Relaxed surfaces of RhPt3Sb4 (P-3m1)

Miller indices refer to the conventional cell with roughly a = 4.1 Å, c = 11.1 Å. A slab's termination, or an adsorbate's site, needn't be the most stable one. Unless it was free, the lattice is the bulk crystal's, which may come from another functional.

A (10-13) slab with S added as an adsorbate (48 Pt, 16 Rh, 1 S and 64 Sb atoms), relaxed in RPBE with the first 66 atoms held:
129
Lattice="8.3871 0 0 0 31.2855 0 0 0 24.7639" pbc="T T F"
Sb 2.097 9.019 6.362
Sb 6.29 9.019 6.362
Sb 0 24.61 6.428
Sb 4.194 24.61 6.428
Sb 2.097 12.556 6.571
Sb 6.29 12.556 6.571
Pt 0 10.726 6.745
Pt 4.194 10.726 6.745
Pt 2.097 26.305 6.79
Pt 6.29 26.305 6.79
Sb 0 28.27 6.822
Sb 4.194 28.27 6.822
Sb 2.097 0.379 7.064
Sb 6.29 0.379 7.064
Pt 0 22.014 7.431
Pt 4.194 22.014 7.431
Pt 2.097 6.465 7.539
Pt 6.29 6.465 7.539
Sb 0 15.815 7.729
Sb 4.194 15.815 7.729
Sb 2.097 3.85 7.849
Sb 6.29 3.85 7.849
Sb 0 19.381 7.792
Sb 4.194 19.381 7.792
Pt 0 2.1 8.006
Pt 4.194 2.1 8.006
Pt 2.097 17.498 7.969
Pt 6.29 17.498 7.969
Rh 0 13.17 8.321
Rh 4.194 13.17 8.321
Rh 0 30.623 8.37
Rh 4.194 30.623 8.37
Rh 2.097 28.567 8.589
Rh 6.29 28.567 8.589
Sb 0 6.837 9.122
Sb 4.194 6.837 9.122
Pt 2.097 8.801 9.118
Pt 6.29 8.801 9.118
Sb 2.097 22.324 9.051
Sb 6.29 22.324 9.051
Pt 0 24.226 9.173
Pt 4.194 24.226 9.173
Sb 0 10.631 9.363
Sb 4.194 10.631 9.363
Sb 2.097 26.021 9.416
Sb 6.29 26.021 9.416
Pt 2.097 19.682 9.757
Pt 6.29 19.682 9.757
Pt 0 4.146 9.914
Pt 4.194 4.146 9.914
Sb 2.097 13.31 10.131
Sb 6.29 13.31 10.131
Pt 0 15.159 10.418
Pt 4.194 15.159 10.418
Sb 0 28.69 10.353
Sb 4.194 28.69 10.353
Sb 0 1.2 10.529
Sb 4.194 1.2 10.529
Pt 2.097 30.571 10.459
Pt 6.29 30.571 10.459
Sb 2.097 16.983 10.652
Sb 6.29 16.983 10.652
Rh 2.097 10.74 11.088
Rh 6.29 10.74 11.088
Rh 0 26.07 11.176
Rh 4.194 26.07 11.176
Sb 4.201 19.813 11.62
Sb 8.379 19.813 11.62
Sb 2.097 4.31 11.729
Sb 6.29 4.314 11.73
Pt 0.001 6.232 11.799
Pt 4.193 6.232 11.799
Sb 2.097 8.112 11.91
Sb 6.29 8.112 11.909
Pt 2.097 21.625 11.867
Pt 6.29 21.632 11.863
Sb 0.002 23.489 12.121
Sb 4.191 23.489 12.121
Pt 2.097 1.368 12.353
Pt 6.29 1.37 12.351
Pt 4.264 17.088 12.568
Pt 8.317 17.088 12.568
Sb 0.003 10.78 12.85
Sb 4.19 10.78 12.85
Sb 2.097 26.188 12.905
Sb 6.29 26.188 12.899
Pt 2.097 12.609 13.093
Pt 6.29 12.584 13.075
Pt 4.194 28.013 13.137
Pt 8.386 28.013 13.137
Sb 2.097 29.967 13.144
Sb 6.29 29.969 13.146
Sb 4.195 14.456 13.248
Sb 8.385 14.456 13.248
Rh 0.005 8.223 13.657
Rh 4.188 8.223 13.657
Rh 2.097 6.163 13.896
Rh 6.29 6.162 13.891
Rh 2.097 23.648 13.922
Rh 6.29 23.651 13.931
Pt 2.097 3.413 14.259
Pt 6.29 3.411 14.26
Pt 4.205 19.334 14.302
Pt 8.375 19.334 14.302
Sb 0.001 1.656 14.391
Sb 4.193 1.656 14.391
Sb 2.097 17.535 14.39
Sb 6.29 17.408 14.542
Sb 2.097 21.014 14.571
Sb 6.29 21.03 14.561
Pt 0.001 30.332 14.736
Pt 4.193 30.332 14.736
Pt 6.29 14.765 14.87
Pt 2.097 14.608 15.014
Sb 4.195 5.109 15.213
Sb 8.386 5.109 15.213
Sb 2.097 8.471 15.449
Sb 6.29 8.473 15.443
Pt 4.229 10.427 15.481
Pt 8.352 10.427 15.481
Pt 2.097 26.068 15.527
Pt 6.29 26.071 15.522
Sb 4.194 24.224 15.677
Sb 8.386 24.224 15.677
Sb 2.097 12.033 15.81
Sb 6.29 12.154 15.826
Sb 0.001 27.772 15.893
Sb 4.192 27.772 15.893
S 2.097 16.356 16.528

A (10-13) slab (48 Pt, 16 Rh and 64 Sb atoms), relaxed in RPBE with the first 66 atoms held:
128
Lattice="8.3871 0 0 0 31.2855 0 0 0 24.7639" pbc="T T F"
Sb 2.097 9.019 6.362
Sb 6.29 9.019 6.362
Sb 0 24.61 6.428
Sb 4.194 24.61 6.428
Sb 2.097 12.556 6.571
Sb 6.29 12.556 6.571
Pt 0 10.726 6.745
Pt 4.194 10.726 6.745
Pt 2.097 26.305 6.79
Pt 6.29 26.305 6.79
Sb 0 28.27 6.822
Sb 4.194 28.27 6.822
Sb 2.097 0.379 7.064
Sb 6.29 0.379 7.064
Pt 0 22.014 7.431
Pt 4.194 22.014 7.431
Pt 2.097 6.465 7.539
Pt 6.29 6.465 7.539
Sb 0 15.815 7.729
Sb 4.194 15.815 7.729
Sb 2.097 3.85 7.849
Sb 6.29 3.85 7.849
Sb 0 19.381 7.792
Sb 4.194 19.381 7.792
Pt 0 2.1 8.006
Pt 4.194 2.1 8.006
Pt 2.097 17.498 7.969
Pt 6.29 17.498 7.969
Rh 0 13.17 8.321
Rh 4.194 13.17 8.321
Rh 0 30.623 8.37
Rh 4.194 30.623 8.37
Rh 2.097 28.567 8.589
Rh 6.29 28.567 8.589
Sb 0 6.837 9.122
Sb 4.194 6.837 9.122
Pt 2.097 8.801 9.118
Pt 6.29 8.801 9.118
Sb 2.097 22.324 9.051
Sb 6.29 22.324 9.051
Pt 0 24.226 9.173
Pt 4.194 24.226 9.173
Sb 0 10.631 9.363
Sb 4.194 10.631 9.363
Sb 2.097 26.021 9.416
Sb 6.29 26.021 9.416
Pt 2.097 19.682 9.757
Pt 6.29 19.682 9.757
Pt 0 4.146 9.914
Pt 4.194 4.146 9.914
Sb 2.097 13.31 10.131
Sb 6.29 13.31 10.131
Pt 0 15.159 10.418
Pt 4.194 15.159 10.418
Sb 0 28.69 10.353
Sb 4.194 28.69 10.353
Sb 0 1.2 10.529
Sb 4.194 1.2 10.529
Pt 2.097 30.571 10.459
Pt 6.29 30.571 10.459
Sb 2.097 16.983 10.652
Sb 6.29 16.983 10.652
Rh 2.097 10.74 11.088
Rh 6.29 10.74 11.088
Rh 0 26.07 11.176
Rh 4.194 26.07 11.176
Sb 0 19.824 11.631
Sb 4.194 19.824 11.635
Sb 2.097 4.32 11.734
Sb 6.29 4.32 11.734
Pt 0 6.238 11.803
Pt 4.194 6.24 11.801
Sb 2.096 8.122 11.911
Sb 6.291 8.122 11.911
Pt 2.097 21.636 11.857
Pt 6.291 21.636 11.857
Sb 0 23.493 12.133
Sb 4.194 23.494 12.132
Pt 2.097 1.371 12.357
Pt 6.29 1.371 12.357
Pt 0 17.118 12.538
Pt 4.194 17.118 12.533
Sb 0 10.788 12.853
Sb 4.194 10.787 12.853
Sb 2.097 26.18 12.903
Sb 6.29 26.18 12.903
Pt 2.096 12.582 13.084
Pt 6.291 12.582 13.084
Pt 0 28.009 13.14
Pt 4.194 28.009 13.14
Sb 2.097 29.968 13.142
Sb 6.29 29.968 13.142
Sb 0 14.471 13.199
Sb 4.194 14.47 13.193
Rh 0 8.241 13.667
Rh 4.194 8.242 13.668
Rh 2.098 6.172 13.883
Rh 6.29 6.172 13.883
Rh 2.097 23.637 13.945
Rh 6.29 23.637 13.945
Pt 2.096 3.421 14.265
Pt 6.291 3.421 14.265
Pt 0 19.305 14.312
Pt 4.194 19.299 14.319
Sb 0 1.662 14.394
Sb 4.194 1.662 14.394
Sb 2.099 17.415 14.487
Sb 6.288 17.415 14.487
Sb 2.099 20.989 14.545
Sb 6.289 20.989 14.545
Pt 0 30.335 14.731
Pt 4.194 30.336 14.731
Pt 2.1 14.782 14.825
Pt 6.287 14.782 14.825
Sb 0 5.126 15.2
Sb 4.194 5.125 15.201
Sb 2.098 8.512 15.439
Sb 6.29 8.512 15.439
Pt 0 10.481 15.478
Pt 4.194 10.484 15.48
Pt 2.096 26.072 15.525
Pt 6.291 26.072 15.525
Sb 0 24.225 15.684
Sb 4.194 24.227 15.683
Sb 2.096 12.177 15.82
Sb 6.291 12.177 15.82
Sb 0 27.777 15.895
Sb 4.194 27.776 15.894
